Relaxed structures: amorphous Zr57Ni43

A learned potential made each cell by melting and quenching, and DFT then relaxed it at 0 K.

A cell of the glass, with its volume free (43 Ni and 57 Zr atoms), relaxed in r2SCAN:
100
Lattice="12.0511 0 0 0 12.0511 0 0 0 12.0511" pbc="T T T"
Ni 3.006 7.461 0.08
Zr 4.563 9.793 0.099
Zr 9.161 3.033 0.421
Zr 9.758 11.468 0.529
Ni 6.399 2.968 0.804
Ni 0.297 11.634 0.788
Zr 4.784 5.324 0.948
Ni 5.774 7.678 0.931
Zr 4.864 0.754 1.035
Zr 0.093 3.829 1.064
Ni 6.922 10.799 1.199
Ni 10.867 1.467 1.568
Ni 2.057 9.601 1.584
Ni 2.302 5.484 1.792
Ni 7.783 6.76 1.84
Zr 9.549 8.437 1.758
Zr 3.12 2.986 1.922
Zr 0.443 7.252 2.336
Ni 11.697 9.812 2.27
Ni 4.466 10.565 2.442
Zr 7.794 1.051 2.483
Zr 10.072 5.57 2.631
Zr 3.584 7.827 2.625
Zr 2.316 12 2.601
Ni 0.791 1.918 2.77
Zr 7.209 4.33 2.893
Ni 8.86 10.583 2.881
Ni 5.384 2.543 3.15
Ni 5.851 6.591 3.227
Zr 6.547 9.257 3.181
Zr 11.051 11.894 3.557
Zr 10.135 2.937 3.675
Zr 0.931 4.352 3.852
Zr 4.104 4.788 4.237
Zr 5.062 0.293 4.445
Ni 2.98 2.229 4.428
Zr 1.429 9.444 4.408
Ni 2.136 6.56 4.565
Ni 4.018 9.827 4.615
Zr 10.346 9.149 4.674
Zr 8.022 7.075 4.817
Ni 9.016 4.833 5.281
Zr 8.14 11.463 5.269
Ni 2.595 11.755 5.29
Zr 0.719 1.483 5.373
Zr 7.431 2.615 5.367
Zr 11.394 6.319 5.401
Ni 10.025 1.263 5.533
Zr 4.808 7.592 5.477
Ni 6.383 5.277 5.589
Ni 4.98 2.93 5.819
Ni 6.425 9.682 5.822
Ni 8.771 9.307 6.708
Ni 5.987 0.457 6.792
Ni 11.462 8.596 6.888
Zr 10.533 3.434 6.97
Zr 1.507 4.257 7.004
Ni 9.419 6.935 7.046
Zr 1.93 7.406 6.977
Zr 3.377 1.529 7.191
Zr 4.36 10.398 7.175
Zr 10.482 11.437 7.222
Ni 8.363 1.302 7.312
Zr 1.25 10.597 7.276
Zr 4.601 5.121 7.55
Zr 7.986 4.863 7.864
Zr 6.883 7.882 7.876
Ni 4.185 7.85 8.08
Zr 0.401 1.469 8.285
Zr 6.23 2.363 8.354
Zr 7.417 11.079 8.407
Zr 11.346 6.131 8.57
Zr 9.928 8.829 9.082
Ni 0.435 8.507 9.154
Ni 2.285 11.987 9.237
Ni 2.534 2.988 9.256
Zr 9.487 1.696 9.509
Ni 5.536 9.594 9.535
Ni 5.98 4.95 9.606
Ni 8.538 6.811 9.619
Zr 2.289 5.904 9.768
Zr 2.709 9.258 9.752
Zr 4.596 0.057 9.881
Ni 9.51 4.452 9.989
Zr 12.02 3.721 10.097
Zr 11.901 11.235 10.1
Ni 9.249 11.056 10.157
Zr 5.065 7.193 10.404
Ni 7.413 3.138 10.564
Zr 4.585 3.129 10.786
Zr 7.13 0.546 11.331
Ni 11.334 1.499 11.324
Zr 7.606 9.055 11.289
Zr 1.866 1.453 11.509
Zr 7.502 5.59 11.6
Ni 2.405 4.159 11.726
Zr 10.422 6.351 11.659
Ni 2.392 11.051 11.669
Zr 0.412 8.809 11.814
Ni 0.879 6.08 11.895

A cell of the glass, with its volume free (43 Ni and 57 Zr atoms), relaxed in r2SCAN:
100
Lattice="12.0393 0 0 0 12.0393 0 0 0 12.0393" pbc="T T T"
Zr 0.495 3.497 0.342
Ni 3.215 5.259 0.333
Zr 3.427 10.159 0.286
Ni 2.891 2.673 0.351
Zr 9.677 1.243 0.488
Zr 1.026 0.34 0.59
Ni 10 3.843 0.68
Ni 7.753 5.638 0.78
Zr 0.477 9.169 0.811
Ni 7.029 1.761 1.06
Zr 10.415 6.578 1.076
Zr 5.395 3.928 1.171
Zr 7.537 8.149 1.218
Zr 4.463 7.24 1.519
Zr 4.122 1.015 1.603
Ni 10.978 11.145 1.626
Ni 10.019 8.772 2.296
Zr 1.453 6.949 2.409
Zr 5.527 10.398 2.366
Zr 8.214 3.626 2.506
Zr 2.69 4.078 2.729
Ni 6.336 5.842 2.721
Ni 1.457 1.857 2.796
Zr 8.685 10.984 2.808
Zr 11.273 4.316 2.955
Zr 2.175 11.178 3.029
Ni 3.162 8.773 3.104
Ni 8.879 6.272 3.194
Zr 10.992 1.11 3.403
Zr 6.431 1.325 3.512
Ni 11.294 7.057 3.744
Ni 5.235 3.803 3.917
Zr 6.188 8.219 3.888
Zr 11.839 9.621 3.929
Ni 4.351 11.704 4.263
Ni 1.169 5.443 4.462
Ni 8.617 1.032 4.624
Zr 3.914 6.372 4.628
Ni 9.275 3.548 4.748
Zr 9.045 8.301 4.919
Zr 3.592 1.897 4.957
Ni 1.514 7.789 5.031
Zr 7.185 5.458 5.075
Zr 0.633 3.041 5.157
Zr 6.847 10.799 5.264
Zr 0.874 0.064 5.532
Zr 3.789 9.507 5.497
Ni 3.156 4.193 5.748
Zr 10.502 5.552 5.677
Zr 10.061 11.068 6.024
Ni 5.33 0.57 6.312
Zr 6.681 2.732 6.295
Ni 11.223 8.006 6.27
Zr 10.01 2.076 6.68
Zr 6.302 7.975 6.718
Ni 7.811 0.395 6.983
Zr 1.608 5.758 7.039
Ni 3.223 7.591 7.037
Zr 1.11 9.378 7.116
Ni 8.215 9.895 7.304
Ni 11.562 3.95 7.51
Ni 8.934 7.362 7.482
Zr 4.818 5.232 7.617
Zr 3.264 11.681 7.611
Ni 4.324 2.45 7.722
Ni 5.751 10.49 7.678
Zr 1.864 2.613 7.87
Zr 8.474 4.79 7.988
Zr 0.084 0.198 8.349
Ni 8.206 2.34 8.606
Zr 11.211 6.284 8.617
Zr 10.469 9.276 8.672
Ni 6.806 6.601 8.787
Zr 6.008 0.908 8.878
Ni 6.081 3.629 9.132
Ni 1.362 7.717 9.111
Zr 4.157 8.571 9.118
Zr 9.141 11.983 9.181
Ni 3.068 6.125 9.437
Zr 7.191 9.349 9.536
Ni 0.869 4.353 9.629
Zr 10.698 2.772 9.76
Ni 4.747 10.811 9.978
Zr 1.307 10.094 10.142
Zr 3.552 3.799 10.208
Zr 3.251 0.738 10.441
Ni 1.017 1.888 10.47
Zr 8.785 6.953 10.491
Ni 7.791 1.377 10.825
Ni 10.617 5.198 10.785
Ni 11.243 7.879 10.769
Ni 11.25 11.816 10.834
Zr 5.58 6.244 10.881
Zr 7.885 3.852 11.029
Ni 5.418 2.089 11.304
Zr 1.084 6.303 11.329
Ni 3.073 7.785 11.37
Ni 5.566 8.883 11.597
Zr 9.572 9.973 11.739
Zr 6.47 11.496 11.867

A cell of the glass, with its volume free (43 Ni and 57 Zr atoms), relaxed in r2SCAN:
100
Lattice="12.0342 0 0 0 12.0342 0 0 0 12.0342" pbc="T T T"
Ni 4.571 3.659 0.023
Zr 6.257 5.674 0.047
Zr 8.497 0.026 0.117
Zr 6.764 2.46 0.323
Zr 1.495 6.8 0.332
Zr 5.284 11.513 0.26
Zr 0.487 9.955 0.845
Zr 3.6 9.048 0.935
Ni 4.011 1.563 1.075
Zr 11.468 3.37 1.073
Ni 3.887 5.94 1.091
Ni 8.316 4.412 1.242
Zr 10.213 6.178 1.213
Zr 9.338 9.227 1.237
Zr 2.437 3.821 1.472
Ni 1.436 1.385 1.593
Ni 7.774 7.105 1.618
Zr 11.117 0.318 1.94
Ni 6.847 9.823 2.148
Ni 2.855 11.328 2.083
Ni 11.845 8.085 2.287
Zr 8.816 2.289 2.685
Zr 5.348 3.796 2.67
Zr 6.463 0.378 2.844
Ni 2.692 7.426 2.779
Zr 5.324 7.031 2.945
Ni 8.867 11.406 2.864
Ni 10.271 4.404 3.075
Zr 0.6 5.849 3.263
Ni 0.976 0.065 3.626
Ni 3.224 5.183 3.574
Zr 3.511 1.282 3.655
Ni 10.069 7.008 3.732
Zr 4.719 9.89 3.67
Zr 0.541 2.845 3.841
Zr 7.943 5.341 3.785
Ni 7.849 8.005 3.765
Zr 1.652 9.492 3.772
Zr 10.49 9.737 3.988
Ni 8.043 0.507 4.987
Ni 5.279 4.959 5.034
Zr 7.547 10.048 5.012
Ni 8.879 3.079 5.095
Zr 10.517 0.967 5.187
Ni 3.059 11.114 5.216
Ni 5.516 11.796 5.265
Zr 6.359 2.452 5.417
Zr 10.57 4.83 5.526
Zr 3.118 3.59 5.647
Zr 3.132 7.011 5.618
Ni 0.219 10.845 5.56
Ni 1.115 5.414 5.676
Zr 0.034 7.838 5.833
Zr 6.321 6.955 5.945
Zr 1.477 1.031 6.075
Zr 9.173 7.618 6.338
Ni 0.485 3.342 6.603
Zr 4.978 9.454 6.95
Ni 8.535 1.788 7.063
Zr 10.169 10.626 7.094
Zr 1.952 9.925 7.184
Zr 4.131 0.476 7.343
Zr 7.99 4.605 7.405
Ni 7.514 9.107 7.554
Zr 7.156 11.804 7.62
Zr 4.879 4.671 7.745
Ni 2.134 5.08 7.878
Ni 11.926 0.429 8.011
Ni 6.058 2.28 7.968
Zr 11.277 5.719 8.038
Zr 10.631 2.703 8.137
Ni 4.019 7.28 8.088
Ni 11.158 8.469 8.199
Zr 1.871 2.687 8.748
Ni 9.084 7.153 8.904
Ni 2.155 0.175 8.994
Zr 1.661 7.336 9.018
Zr 6.447 7.124 9.111
Ni 9.62 0.169 9.226
Ni 6.305 10.103 9.483
Zr 8.005 2.233 9.617
Zr 0.188 10.414 9.607
Zr 3.876 9.95 9.744
Zr 8.834 9.684 9.794
Ni 6.141 4.122 9.931
Zr 4.611 1.835 10.168
Ni 6.701 0.214 10.259
Zr 3.496 5.182 10.381
Zr 0.269 4.67 10.512
Zr 8.996 4.987 10.498
Zr 11.062 7.653 10.686
Zr 11.591 1.266 10.799
Ni 4.124 7.526 10.935
Ni 1.873 8.958 10.987
Ni 8.482 7.366 11.323
Ni 2.052 2.599 11.369
Ni 10.611 10.877 11.449
Zr 2.338 11.998 11.589
Ni 9.494 2.519 11.811
Zr 6.485 8.796 11.813

A cell of the glass, with its volume free (43 Ni and 57 Zr atoms), relaxed in r2SCAN:
100
Lattice="12.0477 0 0 0 12.0477 0 0 0 12.0477" pbc="T T T"
Ni 3.772 3.259 0.124
Ni 6.728 10.928 0.132
Zr 11.447 11.9 0.312
Zr 6.203 1.602 0.367
Ni 10.922 4.212 0.437
Ni 2.24 11.328 0.368
Zr 0.855 9.124 0.74
Zr 3.344 6.707 0.943
Ni 7.567 3.961 0.991
Ni 8.538 0.019 1.234
Ni 9.668 6.208 1.218
Ni 10.272 9.85 1.221
Zr 4.223 10.337 1.637
Zr 3.519 1.375 1.799
Ni 10.556 1.66 1.804
Zr 7.176 6.491 1.958
Ni 2.569 4.427 2.085
Zr 0.336 6.35 2.144
Zr 0.682 2.771 2.367
Zr 5.13 3.996 2.428
Zr 7.278 9.71 2.408
Ni 6.07 11.999 2.428
Ni 5.076 8.08 2.491
Zr 9.842 4.19 2.776
Zr 1.26 11.602 2.912
Ni 0.027 9.421 3.14
Zr 7.751 1.761 3.244
Zr 9.903 8.006 3.167
Zr 2.532 8.402 3.323
Zr 9.85 11.351 3.326
Ni 7.389 4.376 3.582
Ni 5.197 1.865 3.73
Ni 4.015 11.63 3.934
Ni 10.153 1.749 4.052
Ni 6.942 7.915 4.24
Zr 1.729 5.199 4.384
Zr 4.789 6.424 4.402
Ni 10.966 5.784 4.486
Ni 11.816 3.386 4.746
Ni 7.084 11.228 4.675
Ni 3.784 3.854 4.759
Zr 2.741 1.517 4.964
Zr 5.02 9.563 5.103
Ni 10.983 10.194 5.131
Zr 0.414 7.888 5.238
Zr 8.424 6.133 5.277
Zr 11.85 0.773 5.589
Zr 8.486 9.354 5.72
Zr 6.083 4.038 5.829
Zr 2.018 10.587 5.84
Zr 9.227 3.219 5.866
Ni 3.045 7.76 5.861
Zr 5.762 0.845 5.974
Ni 1.625 3.348 6.207
Ni 10.338 7.541 6.53
Zr 8.89 0.298 6.584
Zr 11.643 5.08 6.848
Zr 3.237 5.415 7.145
Ni 4.07 2.797 7.182
Zr 6.02 7.21 7.226
Ni 11.28 2.51 7.372
Zr 11.3 10.156 7.476
Ni 1.019 0.343 7.815
Ni 6.781 2.519 7.762
Zr 6.43 10.396 7.781
Zr 3.509 0.174 7.97
Zr 3.662 9.101 8.042
Zr 8.124 4.957 8.126
Zr 0.825 7.653 8.332
Ni 9.054 2.366 8.538
Zr 1.595 2.825 8.576
Ni 5.514 4.867 8.646
Zr 8.78 8.07 8.632
Ni 9.009 10.668 8.631
Ni 10.552 6.257 8.841
Zr 10.961 0.632 9.333
Ni 1.049 5.381 9.268
Zr 7.471 0.529 9.642
Zr 4.918 2.362 9.633
Zr 10.858 3.801 9.715
Ni 6.601 7.007 9.724
Ni 3.317 4.289 9.793
Zr 1.523 10.45 9.758
Zr 3.648 6.831 9.882
Ni 7.189 9.76 10.104
Ni 7.376 3.224 10.28
Zr 10.872 9.523 10.352
Zr 4.673 11.209 10.623
Ni 1.419 7.508 10.897
Zr 2.219 1.234 10.983
Zr 8.434 5.518 11.006
Ni 9.059 11.223 11.113
Zr 11.233 6.59 11.262
Zr 5.522 4.934 11.422
Ni 3.217 9.135 11.43
Ni 11.913 2.227 11.504
Zr 1.498 4.44 11.655
Zr 5.681 8.362 11.726
Zr 9.206 2.147 11.81
Zr 8.65 8.51 11.993

A cell of the glass, with its volume free (43 Ni and 57 Zr atoms), relaxed in r2SCAN:
100
Lattice="12.0433 0 0 0 12.0433 0 0 0 12.0433" pbc="T T T"
Zr 4.782 10.511 0.044
Zr 11.715 5.034 0.122
Ni 6.717 5.68 0.195
Ni 11.836 2.148 0.34
Zr 2.486 3.425 0.378
Zr 7.508 9.073 0.469
Ni 10.312 7.217 0.773
Ni 9.105 11.145 0.816
Zr 7.072 0.89 0.942
Zr 11.708 11.334 0.94
Ni 4.1 5.565 1.099
Ni 0.217 8.639 1.055
Zr 9.231 3.42 1.54
Zr 2.431 7.676 1.714
Zr 5.993 3.868 1.918
Zr 2.394 10.649 1.913
Ni 10.183 1.143 1.97
Ni 1.72 5.163 2.005
Zr 4.223 1.002 2.144
Zr 8.257 6.4 2.146
Ni 11.588 3.62 2.454
Zr 5.316 8.247 2.484
Zr 1.094 1.463 2.568
Zr 10.072 9.016 2.622
Ni 5.997 10.943 2.565
Ni 3.338 3.406 2.791
Zr 11.797 6.468 2.917
Zr 8.588 11.527 3.247
Ni 7.55 8.981 3.35
Ni 8.276 2.1 3.604
Ni 11.567 11.506 3.605
Zr 3.759 5.707 3.803
Ni 7.637 4.42 3.94
Ni 6.289 6.393 4.002
Ni 3.035 8.258 4.14
Zr 0.808 9.409 4.247
Zr 4.126 10.599 4.347
Zr 6.131 1.131 4.535
Zr 10.626 1.666 4.544
Ni 5.325 3.57 4.491
Zr 0.941 4.051 4.498
Ni 1.959 11.862 4.503
Zr 9.914 4.744 4.792
Ni 10.876 7.595 4.908
Zr 3.24 2.068 5.008
Zr 8.36 7.493 5.201
Zr 6.877 10.368 5.703
Ni 8.655 0.336 5.769
Ni 0.785 1.497 5.813
Zr 10.169 10.259 5.805
Zr 1.633 6.779 6.008
Zr 4.938 7.975 6.018
Ni 3.449 4.714 6.072
Zr 6.118 5.233 6.24
Ni 0.498 11.2 6.284
Zr 8.02 2.712 6.369
Ni 11.276 3.35 6.594
Ni 11.233 5.892 6.6
Ni 0.002 8.62 6.719
Zr 4.443 12.014 7.035
Ni 8.494 5.78 7.126
Zr 2.538 9.518 7.283
Ni 6.793 0.493 7.365
Ni 7.584 8.598 7.378
Zr 1.713 3.453 7.452
Zr 10.677 1.067 7.664
Zr 4.886 2.868 7.661
Zr 9.884 7.772 8.195
Zr 1.794 0.444 8.276
Zr 3.589 6.282 8.261
Ni 6.968 4.098 8.531
Zr 9.666 4.087 8.505
Zr 8.584 10.938 8.542
Zr 11.714 10.266 8.696
Ni 1.223 7.987 8.825
Zr 6.628 6.659 8.923
Zr 5.728 9.751 8.945
Ni 8.251 1.767 8.969
Zr 0.145 5.752 8.974
Ni 3.567 11.098 9.519
Ni 3.598 8.525 9.632
Ni 3.346 2.069 9.69
Zr 5.807 0.782 9.885
Ni 2.275 4.33 9.895
Ni 7.922 8.662 9.948
Zr 0.346 2.567 10.005
Ni 11.964 0.02 10.379
Zr 4.782 4.331 10.549
Ni 11.747 7.543 10.763
Ni 10.117 3.613 10.923
Ni 7.543 11.11 10.93
Zr 7.495 3.4 11
Zr 8.93 6.262 10.958
Zr 1.699 9.663 10.982
Zr 9.699 0.969 11.053
Zr 2.2 6.474 11.124
Zr 10.15 9.386 11.189
Zr 5.045 7.43 11.462
Zr 2.48 0.53 11.621
Ni 4.904 2.036 11.899

A cell of the glass, with its volume free (43 Ni and 57 Zr atoms), relaxed in r2SCAN:
100
Lattice="12.0411 0 0 0 12.0411 0 0 0 12.0411" pbc="T T T"
Ni 8.515 4.514 0.077
Ni 7 6.65 0.057
Ni 2.104 7.445 0.069
Zr 5.893 4.254 0.199
Ni 11.131 8.325 0.193
Zr 4.599 7.418 0.278
Zr 11.268 10.966 0.325
Zr 8.402 8.99 0.833
Ni 3.397 0.181 0.874
Zr 1.247 1.704 0.877
Ni 10.472 6.019 0.854
Ni 10.653 1.273 1.19
Zr 2.573 4.828 1.225
Ni 8.152 11.57 1.32
Zr 2.201 9.661 1.544
Zr 8.459 2.382 1.605
Zr 5.497 10.174 1.639
Zr 11.319 3.906 2.042
Zr 4.458 2.434 2.231
Ni 5.232 5.535 2.239
Zr 0.363 7.142 2.202
Zr 8.35 5.892 2.295
Ni 6.252 7.714 2.261
Ni 0.73 11.91 2.441
Ni 2.881 6.975 2.602
Ni 9.874 7.978 2.591
Ni 11.699 9.663 2.567
Zr 9.892 11.484 3.204
Zr 6.753 0.266 3.345
Ni 1.381 4.798 3.505
Zr 3.441 11.66 3.469
Ni 11.25 1.718 3.676
Ni 9.424 3.82 3.755
Zr 1.786 2.219 3.945
Ni 10.967 5.886 3.869
Zr 6.789 3.711 3.981
Zr 4.256 8.448 4.018
Zr 7.628 8.997 3.971
Ni 1.577 8.941 4.102
Ni 8.684 1.663 4.254
Zr 3.987 4.966 4.287
Ni 6.435 6.34 4.298
Ni 4.81 1.66 4.503
Zr 0.589 11.215 4.847
Zr 10.847 8.559 4.862
Zr 1.559 6.67 5.252
Zr 11.511 3.888 5.381
Zr 8.845 6.234 5.383
Ni 8.323 11.354 5.362
Ni 2.869 10.455 5.739
Zr 5.578 10.589 5.844
Ni 2.086 3.907 5.87
Ni 8.786 3.381 6.068
Zr 10.202 1.03 6.173
Ni 4.743 3.3 6.2
Zr 6.921 1.4 6.297
Ni 11.428 6.267 6.403
Zr 5.971 7.563 6.589
Ni 3.351 8.263 6.636
Ni 10.621 10.539 6.57
Zr 3.911 0.868 6.707
Zr 1.082 1.424 6.987
Zr 6.787 4.56 7.004
Zr 8.289 9.434 7.07
Zr 0.812 9.126 7.157
Zr 3.746 5.498 7.383
Ni 3.01 3.051 7.926
Zr 9.807 4.834 8.075
Ni 5.154 9.528 8.147
Ni 8.843 11.772 8.086
Ni 1.312 6.791 8.348
Ni 8.124 6.912 8.276
Zr 10.719 7.667 8.259
Zr 0.812 4.308 8.36
Zr 2.848 10.811 8.362
Ni 11.216 2.289 8.556
Zr 8.587 2.215 8.671
Zr 6.324 11.767 8.898
Zr 11.619 11.659 8.954
Zr 5.345 2.823 9.187
Zr 3.378 7.886 9.257
Zr 5.87 6.033 9.544
Ni 7.855 4.541 9.743
Zr 2.361 1.499 9.906
Zr 6.721 8.789 10.006
Zr 9.614 9.724 10.018
Zr 3.223 4.844 10.356
Zr 0.891 9.242 10.403
Zr 9.164 6.722 10.791
Ni 11.734 1.26 10.886
Zr 0.311 6.173 10.946
Zr 8.922 0.427 11.038
Ni 7.566 2.563 11.002
Zr 10.558 3.468 11.015
Zr 3.97 10.359 11.075
Ni 1.107 3.632 11.234
Ni 1.574 11.515 11.321
Ni 6.839 10.766 11.421
Ni 3.588 2.644 11.834
Zr 5.744 0.968 11.941
